Relaxed structures: Re(0001) on HfSiO4(100) (zircon structure)

The metal film is strained to fit the substrate, and the learned potential PET-MAD placed it. DFT then relaxed the substrate's upper half and the film's two nearest planes, with the rest of the film rigid.

The substrate's slab alone (12 Hf, 48 O and 12 Si atoms), relaxed in r2SCAN+rVV10:
72
Lattice="5.9641 0 0 0 13.1332 0 0 0 28.6432" pbc="T T F"
O 2.48 1.641 5.5
O 3.483 4.925 5.5
O 2.48 8.208 5.5
O 3.483 11.491 5.5
O 4.838 0.458 6.553
Si 3.689 1.641 6.557
O 4.838 2.825 6.553
O 1.126 3.742 6.553
Si 2.274 4.925 6.557
O 1.126 6.108 6.553
O 4.838 7.025 6.553
Si 3.689 8.208 6.557
O 4.838 9.391 6.553
O 1.126 10.308 6.553
Si 2.274 11.491 6.557
O 1.126 12.674 6.553
Hf 0.808 1.641 6.723
Hf 5.156 4.925 6.723
Hf 0.808 8.208 6.723
Hf 5.156 11.491 6.723
O 2.705 1.641 7.901
O 3.259 4.925 7.901
O 2.705 8.208 7.901
O 3.259 11.492 7.901
O 0.346 1.642 8.747
O 5.618 4.925 8.747
O 0.346 8.208 8.747
O 5.618 11.492 8.747
O 4.144 0.427 9.956
Hf 2.237 1.642 9.956
Si 5.219 1.642 9.956
O 4.144 2.856 9.956
O 1.82 3.711 9.956
Si 0.746 4.925 9.956
Hf 3.728 4.925 9.956
O 1.82 6.139 9.956
O 4.144 6.994 9.956
Hf 2.237 8.208 9.956
Si 5.219 8.208 9.956
O 4.144 9.423 9.956
O 1.82 10.277 9.956
Si 0.746 11.492 9.956
Hf 3.728 11.492 9.956
O 1.82 12.706 9.956
O 0.347 1.642 11.165
O 5.617 4.925 11.165
O 0.347 8.208 11.165
O 5.617 11.492 11.165
O 2.705 1.642 12.011
O 3.259 4.925 12.011
O 2.705 8.208 12.011
O 3.259 11.492 12.011
Hf 0.808 1.642 13.189
Hf 5.156 4.925 13.189
Hf 0.808 8.208 13.189
Hf 5.156 11.492 13.189
O 4.838 0.459 13.359
Si 3.689 1.642 13.354
O 4.838 2.825 13.358
O 1.125 3.742 13.358
Si 2.274 4.925 13.354
O 1.126 6.108 13.358
O 4.838 7.025 13.359
Si 3.689 8.208 13.354
O 4.838 9.391 13.358
O 1.125 10.308 13.358
Si 2.274 11.492 13.354
O 1.126 12.675 13.358
O 2.48 1.642 14.411
O 3.483 4.925 14.411
O 2.48 8.208 14.411
O 3.483 11.491 14.411

The strained film alone (48 Re atoms), relaxed in r2SCAN+rVV10:
48
Lattice="5.9641 0 0 0 13.1332 0 0 0 28.6432" pbc="T T F"
Re 2.509 0.414 16.752
Re 5.491 0.414 16.752
Re 1.018 2.603 16.752
Re 4 2.603 16.752
Re 2.509 4.792 16.752
Re 5.491 4.792 16.752
Re 1.018 6.981 16.752
Re 4 6.981 16.752
Re 2.509 9.169 16.752
Re 5.491 9.169 16.752
Re 1.018 11.358 16.752
Re 4 11.358 16.752
Re 1.017 1.019 18.866
Re 3.999 1.019 18.866
Re 2.508 3.208 18.866
Re 5.491 3.208 18.866
Re 1.017 5.397 18.866
Re 3.999 5.397 18.866
Re 2.508 7.586 18.866
Re 5.491 7.586 18.866
Re 1.017 9.775 18.866
Re 3.999 9.775 18.866
Re 2.508 11.963 18.866
Re 5.491 11.964 18.866
Re 2.509 0.474 21.101
Re 5.491 0.474 21.101
Re 1.018 2.663 21.101
Re 4 2.663 21.101
Re 2.509 4.852 21.101
Re 5.491 4.852 21.101
Re 1.018 7.04 21.101
Re 4 7.04 21.101
Re 2.509 9.229 21.101
Re 5.491 9.229 21.101
Re 1.018 11.418 21.101
Re 4 11.418 21.101
Re 1.018 1.203 23.326
Re 4 1.203 23.326
Re 2.509 3.392 23.326
Re 5.491 3.392 23.326
Re 1.018 5.581 23.326
Re 4 5.581 23.326
Re 2.509 7.77 23.326
Re 5.491 7.77 23.326
Re 1.018 9.959 23.326
Re 4 9.959 23.326
Re 2.509 12.148 23.326
Re 5.491 12.148 23.326
